Relaxed surfaces of AgAsSe (Pnma)

Miller indices refer to the conventional cell with roughly a = 12.5 Å, b = 4.1 Å, c = 6.3 Å. A slab's termination, or an adsorbate's site, needn't be the most stable one. Unless it was free, the lattice is the bulk crystal's, which may come from another functional.

A (312) slab (36 Ag, 36 As and 36 Se atoms), relaxed in r2SCAN+rVV10 with the first 24 atoms held:
108
Lattice="10.0256 0 0 -0.7162 14.3343 0 0 0 33.2018" pbc="T T F"
Se 1.439 5.676 15.302
Ag 4.061 5.583 15.419
Se 8.003 8.215 15.391
Ag 0.6 8.158 15.528
As 7.71 3.037 15.603
As 4.823 10.218 15.579
As 5.181 3.308 15.731
As 7.351 10.461 15.755
Ag 1.549 12.521 15.806
Ag 8.83 0.761 15.915
Se 4.171 12.464 15.943
Se 1.426 0.668 16.032
Se 8.361 4.436 17.397
Ag 0.958 4.343 17.513
Se 4.9 6.975 17.485
Ag 7.522 6.917 17.623
As 4.606 1.797 17.698
As 1.72 8.978 17.674
As 2.078 2.068 17.826
As 4.248 9.22 17.85
Ag 8.472 11.281 17.9
Se 1.068 11.224 18.038
Ag 5.01 13.855 18.01
Se 7.632 13.762 18.126
Se 7.949 3.094 7.385
As -0.175 7.988 7.375
As 7.815 6.901 7.596
As 8.321 0.787 7.705
Se 4.201 5.806 7.659
Ag 1.682 6.369 8.001
Ag 5.582 3.654 8.232
As 0.485 0.345 8.305
Se 6.841 11.792 8.814
Se 0.429 9.72 8.923
Ag 9.394 12.271 9.083
As 3.869 13.894 9.178
Se 4.153 1.885 9.529
Ag 8.038 4.532 9.579
As 4.385 7.08 9.616
As 6.326 13.956 9.59
Ag 1.555 2.172 9.742
Se 0.694 4.597 9.687
Ag 2.784 9.107 9.702
As 6.92 6.82 9.831
Ag 0.393 8.245 11.144
Se 4.172 10.78 11.174
Ag 6.89 10.815 11.207
As 0.849 12.643 11.31
Se 7.783 8.333 11.382
As 3.832 5.504 11.49
As 3.368 12.996 11.496
Ag 5.052 3.22 11.6
As 1.329 5.853 11.595
Ag 8.178 0.5 11.709
Se 0.832 0.567 11.686
Se 7.686 3.104 11.771
Se 4.511 6.964 13.229
Ag 7.107 6.771 13.4
Se 1.094 9.526 13.357
Ag 3.729 9.488 13.39
As 0.754 4.278 13.515
As 7.876 11.477 13.49
As 8.247 4.513 13.604
Ag 1.859 1.927 13.73
As 0.367 11.758 13.678
Ag 4.489 13.78 13.667
Se 4.505 1.969 13.888
Se 7.138 13.668 13.979
Se 1.914 5.949 19.322
Se 5.306 3.126 19.534
Ag 7.926 3.066 19.663
Ag 4.505 5.584 19.701
As 1.568 0.494 19.759
As 8.6 7.845 19.762
As 9.039 0.76 19.954
As 1.133 8.082 19.986
Ag 5.314 10.022 20.054
Ag 2.015 12.532 20.083
Se 7.946 10.091 20.158
Se 4.588 12.574 20.265
Ag 1.691 4.411 21.341
Se 9.031 4.757 21.377
Se 2.354 1.91 21.465
As 5.543 6.474 21.846
As 7.789 13.51 21.886
Ag 5.058 2.019 22.018
As 8.109 6.852 22.011
As 5.273 13.918 22.102
Se 4.618 8.662 22.175
Se 1.35 11.269 22.264
Ag 8.728 11.065 22.539
Ag 1.929 8.608 22.583
Ag 7.976 2.87 22.719
Se 9.256 0.767 23.521
As 2.536 5.074 23.649
Ag 6.366 9.697 23.653
Ag 1.898 0.908 23.843
Ag 9.308 8.312 23.839
As 2.046 12.797 23.904
As 4.413 12.419 24.039
Se 5.864 3.488 24.071
As 4.984 5.705 24.135
Se 1.499 7.007 24.588
Ag 7.32 0.37 24.983
Se 8.33 10.375 24.97
Ag 4.141 1.784 25.162
Se 2.047 3.316 25.197
Se 4.491 13.908 25.941

A (120) slab (36 Ag, 36 As and 36 Se atoms), relaxed in r2SCAN+rVV10:
108
Lattice="6.188 0 0 0 24.9823 0 0 0 31.5735" pbc="T T F"
As 5.514 6.016 7.44
Se 4.152 7.979 7.512
Se 2.052 16.301 7.551
As 1.024 18.232 8.018
Ag 3.552 4.691 8.135
Se 1.21 22.683 8.15
As 3.598 11.756 8.421
Se 5.025 13.613 8.418
Se 1.353 3.584 8.661
Ag 5.28 9.869 8.849
As 2.525 24.509 8.836
Ag 2.133 20.403 8.879
Ag 3.784 15.632 9.433
As 0.603 5.728 9.502
Ag 2.685 7.235 9.497
As 5.447 17.667 9.633
Se 4.555 19.888 9.703
Se 1.361 9.61 9.948
Ag 1.024 1.221 9.985
Ag 5.933 22.112 10.241
Ag 3.289 3.173 10.513
As 2.269 11.761 10.467
Ag 0.319 13.574 10.526
As 3.986 23.793 10.611
Se 4.811 1.025 10.956
Se 1.873 15.574 11.241
As 5.253 4.901 11.294
Se 4.237 7.018 11.635
As 0.858 17.692 11.594
Ag 2.763 19.478 11.59
Ag 5.705 9.225 11.78
Se 1.362 21.654 12.242
As 3.857 10.993 12.288
Se 4.988 13.05 12.622
As 2.396 23.764 12.601
Ag 0.547 0.563 12.82
Se 1.871 2.878 12.786
Ag 3.647 15.234 13.174
As 0.696 4.894 13.267
As 5.444 17.054 13.456
Ag 2.509 6.69 13.595
Se 4.321 19.13 13.706
Se 1.169 8.927 13.861
Ag 5.722 21.305 14.113
As 2.317 10.959 14.299
As 3.927 23.119 14.478
Ag 0.515 12.755 14.584
Ag 3.565 2.402 14.716
Se 5.026 0.219 14.796
As 5.385 4.193 15.149
Se 1.849 14.965 15.073
As 0.814 17.071 15.434
Se 4.326 6.297 15.472
Ag 2.65 18.866 15.709
Ag 5.744 8.47 15.865
As 3.908 10.265 16.14
Se 1.232 21.039 16.101
As 2.291 23.143 16.425
Se 4.943 12.371 16.501
Se 1.932 2.135 16.777
Ag 0.471 24.935 16.857
Ag 3.609 14.582 16.989
As 0.833 4.217 17.096
As 5.411 16.377 17.275
Ag 2.628 6.031 17.461
Se 4.263 18.409 17.713
Se 1.227 8.207 17.867
Ag 5.603 20.646 17.979
As 2.35 10.283 18.117
As 3.789 22.442 18.307
Ag 0.553 12.102 18.399
Ag 3.641 1.791 18.754
Se 4.965 24.459 18.788
As 5.49 3.573 18.973
Se 1.894 14.287 18.952
Se 4.455 5.682 19.332
As 0.763 16.343 19.286
Ag 2.611 18.111 19.793
Se 1.143 20.318 19.939
Ag 5.857 7.859 19.983
As 3.952 9.645 19.98
Se 4.967 11.763 20.333
As 2.159 22.435 20.279
Se 1.717 1.329 20.617
As 0.892 3.543 20.963
Ag 3.413 13.762 21.047
As 5.363 15.575 21.106
Ag 0.195 24.163 21.06
Ag 2.839 5.224 21.332
Ag 4.118 1.133 21.589
Se 4.455 17.727 21.625
Se 1.461 7.448 21.871
As 2.353 9.669 21.941
Ag 0.69 11.704 22.14
Ag 5.779 20.102 22.076
As 3.697 21.609 22.071
As 5.619 2.827 22.738
Ag 5.227 6.933 22.695
Ag 2.186 17.467 22.725
Se 4.447 23.752 22.913
Se 1.931 13.723 23.156
As 0.504 15.58 23.152
Se 4.304 4.653 23.423
Ag 0.458 22.645 23.439
As 4.118 9.105 23.556
Se 5.146 11.035 24.023
Se 1.058 19.357 24.061
As 2.42 21.321 24.134

A (321) slab (28 Ag, 28 As and 28 Se atoms), relaxed in r2SCAN+rVV10 with the first 36 atoms held:
84
Lattice="12.9892 0 0 -4.6983 13.5614 0 0 0 25.4144" pbc="T T F"
Se 10.377 1.566 10.618
As -1.848 10.721 10.718
Se 2.132 12.709 10.69
As 0.501 3.669 10.842
Ag 7.305 8.462 10.819
Ag 3.758 6.006 10.908
Ag 2.23 1.804 11.088
As 5.487 4.14 11.155
Ag 6.974 12.909 11.178
Se -0.843 8.662 11.307
As 3.138 10.65 11.279
Se 8.6 6.243 11.379
Se 4.481 2.347 12.327
As 5.245 11.502 12.427
Se -3.764 13.49 12.399
Ag 1.409 9.242 12.528
As 7.594 4.45 12.551
Ag -2.138 6.787 12.617
Ag 9.323 2.585 12.797
Ag 5.776 0.129 12.887
As -0.409 4.921 12.864
Se 6.251 9.443 13.015
As -2.758 11.431 12.988
Se 2.704 7.024 13.088
Se 11.575 3.128 14.036
Se 8.028 0.71 14.108
As -0.651 12.283 14.136
Ag 8.502 10.023 14.237
As 1.698 5.231 14.26
Ag 4.956 7.568 14.326
Ag 3.427 3.366 14.506
Ag -0.119 0.91 14.596
As 6.685 5.702 14.573
Se 0.355 10.224 14.724
As 4.335 12.212 14.697
Se 9.797 7.805 14.797
Se 10.156 0.633 7.062
Se 0.116 10.568 7.236
As 12.004 2.042 7.433
As -2.523 9.373 7.463
Se -1.965 7.156 7.698
As 1.835 9.067 7.694
As 4.762 2.376 7.77
Se 7.489 4.361 7.851
Ag 5.666 6.021 8.308
Ag 0.932 0.704 8.414
Ag 5.467 12.007 8.526
Ag 3.329 4.184 8.635
Se 8.074 11.899 8.814
Se 3.419 0.726 8.937
As 3.794 10.09 8.975
Ag 8.397 0.64 9.099
Ag 9.642 5.339 9.106
Ag 0.21 7.723 9.143
As 6.608 2.719 9.324
Ag -0.01 12.016 9.371
As 11.375 3.343 9.454
As 9.128 9.863 9.527
Se 1.411 5.469 9.595
Se 4.946 8.061 9.587
Se 2.239 1.31 15.828
Se 5.774 3.902 15.82
As 6.349 13.07 15.887
As 8.8 6.029 15.96
Ag 2.497 10.917 16.043
As 0.578 6.653 16.09
Ag 6.975 1.648 16.271
Ag 10.532 4.033 16.308
Ag -1.211 8.731 16.315
As -1.306 12.843 16.44
Se 3.766 8.646 16.477
Se 7.402 11.034 16.601
Ag 3.856 5.188 16.779
Ag -2.98 10.925 16.889
Ag 6.254 8.668 17.001
Ag 1.52 3.35 17.106
Se -0.304 5.01 17.564
As 2.423 6.996 17.644
As 5.35 0.304 17.721
Se 9.151 2.215 17.717
As 9.708 -0.001 17.951
As 8.17 7.329 17.982
Se 2.371 12.365 18.179
Se -2.971 8.739 18.353

A (113) slab (24 Ag, 24 As and 24 Se atoms), relaxed in r2SCAN+rVV10 with the first 31 atoms held:
72
Lattice="12.9497 0 0 -3.6036 12.857 0 0 0 27.9113" pbc="T T F"
Ag 1.917 2.187 11.671
As 1.228 11.358 11.718
As 2.112 9.029 12.245
Ag 5.027 5.343 12.291
Se -0.227 0.932 12.533
Ag 5.388 12.378 12.624
As 9.188 6.655 12.665
Se 5.647 2.867 12.911
Se 0.095 7.956 12.86
As 9.504 4.167 13.105
Ag 9.7 11.302 13.146
Se 5.969 9.891 13.238
As 3.63 1.794 13.526
Ag 0.715 5.48 13.479
Ag 3.826 8.636 14.099
As 0.911 12.322 14.053
Se 11.522 4.225 14.341
Ag 7.791 2.814 14.432
As 7.987 9.948 14.473
Se 4.446 6.16 14.719
Se -1.106 11.249 14.668
As 8.303 7.46 14.913
Se 8.372 0.327 15.046
Ag 12.103 1.738 14.954
As 2.429 5.087 15.334
Ag -0.486 8.773 15.287
As 3.314 2.758 15.861
Ag 2.625 11.929 15.907
Se 10.321 7.518 16.149
Ag 6.59 6.107 16.24
As 10.389 0.384 16.281
Se 6.515 12.532 7.482
Ag 5.318 10.559 8.487
Ag 8.224 0.389 9.026
As 11.831 0.18 9.098
Se 4.694 8.268 9.245
Se 8.664 3.022 9.377
As 8.533 10.721 9.629
As 2.418 7.99 9.929
Ag 7.116 4.546 10.559
As 3.128 5.768 10.611
Se -2.317 10.791 10.677
Ag 6.608 9.468 10.752
As 10.521 3.393 10.879
Se 3.426 11.869 10.944
Se 1.174 4.563 10.992
Ag 7.061 1.645 11.172
As 10.708 0.95 11.3
Se 7.125 6.852 11.503
Ag -2.278 8.607 11.947
Se 1.384 1.455 16.38
Se 3.312 9.465 16.553
As 6.955 10.727 16.62
Se 7.156 3.748 16.829
Ag 10.935 4.973 16.82
Ag 5.352 1.877 17.101
As 1.305 8.36 17.09
Ag -1.662 11.746 17.191
As 2.293 6.078 17.61
Se 8.98 10.659 17.934
As 9.156 3.646 18.108
Se 0.285 4.888 18.198
Ag -0.08 2.293 18.265
Ag -2.29 8.707 18.372
As 9.297 1.31 18.487
Se 2.328 12.701 18.462
As 0.316 11.578 18.796
Ag 8.509 12.64 19.259
Ag -0.694 6.693 19.514
As 1.19 9.453 19.452
Se 11.078 1.866 20.047
Se -0.94 8.941 20.502

A (113) slab (36 Ag, 36 As and 36 Se atoms), relaxed in r2SCAN+rVV10 with the first 34 atoms held:
108
Lattice="12.9497 0 0 -3.6036 12.857 0 0 0 33.3355" pbc="T T F"
Se 11.522 4.225 14.341
Ag 7.791 2.814 14.432
As 7.987 9.948 14.473
Se 4.446 6.16 14.719
Se -1.106 11.249 14.668
As 8.303 7.46 14.913
Se 8.372 0.327 15.046
Ag 12.103 1.738 14.954
As 2.429 5.087 15.334
Ag -0.486 8.773 15.287
As 3.314 2.758 15.861
Ag 2.625 11.929 15.907
Se 10.321 7.518 16.149
Ag 6.59 6.107 16.24
As 10.389 0.384 16.281
Se 1.296 1.684 16.476
Se 3.245 9.453 16.527
As 7.102 10.753 16.721
Ag 10.901 5.031 16.762
Se 7.171 3.62 16.854
As 1.228 8.38 17.142
Ag -1.687 12.066 17.095
Ag 5.027 2.365 17.715
As 2.112 6.051 17.669
Ag 5.388 9.4 18.048
Se 9.119 10.811 17.957
As 9.188 3.677 18.089
Se 0.095 4.977 18.284
Se 2.044 12.746 18.335
As 9.504 1.189 18.529
Ag 9.7 8.324 18.57
Se 5.969 6.913 18.662
Ag 0.715 2.502 18.903
As 0.026 11.673 18.95
Se 5.802 12.293 8.285
As 11.505 0.202 9.113
As 8.563 10.741 9.349
Se 8.954 3.535 9.358
Ag 8.034 1.159 9.694
Ag 5.308 10.31 9.831
Se 4.35 7.918 9.896
Se 1.716 4.349 10.088
As 1.999 8.123 10.191
Se -2.221 10.778 10.397
Se 3.152 11.903 10.877
As 10.715 3.465 10.956
Ag 6.992 3.81 10.988
Ag 7.575 9.264 11.13
Se 7.327 6.568 11.277
As 10.739 0.982 11.395
As 2.33 6.038 11.5
Ag 10.52 8.594 11.639
As 0.909 11.424 11.765
Ag 1.487 2.668 11.963
Ag 6.683 1.262 12.143
Ag 4.836 6.553 12.126
As 1.821 9.207 12.431
Ag 5.327 12.367 12.535
Se -0.169 0.794 12.615
As 9.205 6.679 12.691
Se -0.157 7.889 12.855
Ag 9.746 11.05 12.869
As 9.543 4.18 13.049
Se 5.472 3.278 13.077
Se 5.985 9.854 13.18
Ag 0.646 5.448 13.386
As 3.506 1.909 13.514
Ag 3.768 8.663 14.055
As 0.866 12.424 14.062
As 0.91 9.284 19.511
Se 11.559 1.142 19.708
Ag 3.678 6.115 19.74
Se 4.162 3.414 19.933
As 7.972 7.026 19.919
Se -1.086 8.135 20.075
Ag 7.619 0.13 20.175
As 8.331 4.48 20.269
Se 4.755 10.414 20.406
Ag 8.499 11.53 20.465
As 2.367 2.119 20.803
Ag 6.485 2.819 20.794
Ag -0.368 5.702 20.815
Ag 2.857 8.691 21.18
As -0.216 12.601 21.24
Se 10.444 4.158 21.308
As 6.733 10.195 21.747
Se -2.107 11.236 21.713
As 6.813 7.672 22.003
Ag 11.275 1.717 22.327
Se 3.485 6.397 22.283
Ag 1.966 11.822 22.393
Se 7.032 1.085 22.591
As 1.392 5.335 22.626
Ag -1.922 8.633 22.596
As 2.422 3.066 23.102
Ag 10.754 5.779 23.2
Ag 9.149 12.24 23.313
Se 8.73 7.446 23.449
As 9.221 0.666 23.499
Se 2.237 9.645 23.63
Se 0.536 1.834 23.942
As 5.629 11.181 23.887
As 0.225 8.591 24.088
Ag 8.701 9.701 24.406
Ag -0.93 3.697 24.6
As 1.024 6.48 24.914
Se 7.538 11.709 25.278
Se -1.235 5.968 25.582

A (312) slab (24 Ag, 24 As and 24 Se atoms), relaxed in r2SCAN+rVV10 with the first 24 atoms held:
72
Lattice="10.0256 0 0 -0.7162 14.3343 0 0 0 25.6031" pbc="T T F"
Se 3.826 10.637 11.389
Ag 6.448 10.544 11.506
Se 0.364 13.176 11.478
Ag 2.986 13.118 11.616
As 7.926 0.845 11.666
As 0.071 7.998 11.69
As 0.429 1.087 11.842
As 7.568 8.269 11.818
Ag 4.652 3.148 11.893
Se 7.274 3.091 12.03
Ag 1.191 5.722 12.002
Se 3.813 5.629 12.119
Se 0.722 9.397 13.484
Ag 3.345 9.304 13.601
Se 7.287 11.936 13.573
Ag -0.117 11.878 13.71
As 6.993 6.757 13.785
As 4.107 13.939 13.761
As 4.465 7.029 13.913
As 6.635 14.181 13.937
Ag 1.549 1.908 13.988
Se 4.171 1.85 14.125
Ag 8.113 4.482 14.097
Se 0.71 4.389 14.214
Se 0.456 13.381 6.868
Se 7.229 1.257 7.312
As 4.166 3.221 7.485
Se 3.907 5.581 7.501
As 3.735 10.363 7.601
As 6.102 10.443 7.55
As 6.553 3.404 7.836
Se 0.219 8.288 7.838
Ag 9.61 0.653 7.906
Ag 2.53 12.549 7.95
Ag 7.707 8.586 8.196
Ag 1.575 6.153 8.412
Ag -0.261 12.132 8.987
Se 7.127 11.731 9.288
Se 4.357 0.074 9.458
Ag 6.255 14.158 9.494
As 0.979 2.075 9.581
As 3.122 9.184 9.669
As 0.645 9.616 9.733
As 3.531 2.281 9.767
Ag 7.741 4.458 9.847
Ag 4.135 6.802 9.799
Se 0.35 4.356 9.87
Se 6.828 6.936 9.998
Se 7.733 8.09 15.605
Se 4.185 10.67 15.733
Ag 0.401 8.224 15.804
Ag 6.82 10.568 15.756
As 1.004 12.745 15.836
As 3.891 5.41 15.87
As 1.414 5.842 15.934
As 3.557 12.951 16.022
Se 0.895 0.618 16.146
Ag 8.306 0.868 16.109
Se 7.434 3.295 16.315
Ag 4.796 2.894 16.616
Ag 2.961 8.873 17.191
Ag 6.854 6.44 17.407
Ag 5.667 0.039 17.697
Ag 2.006 2.477 17.654
Se 4.316 6.738 17.765
As 8.008 11.622 17.767
As 0.8 4.664 18.002
As 8.459 4.584 18.053
Se 0.628 9.445 18.102
As 0.37 11.805 18.118
Se 7.332 13.77 18.292
Se 4.08 1.646 18.735
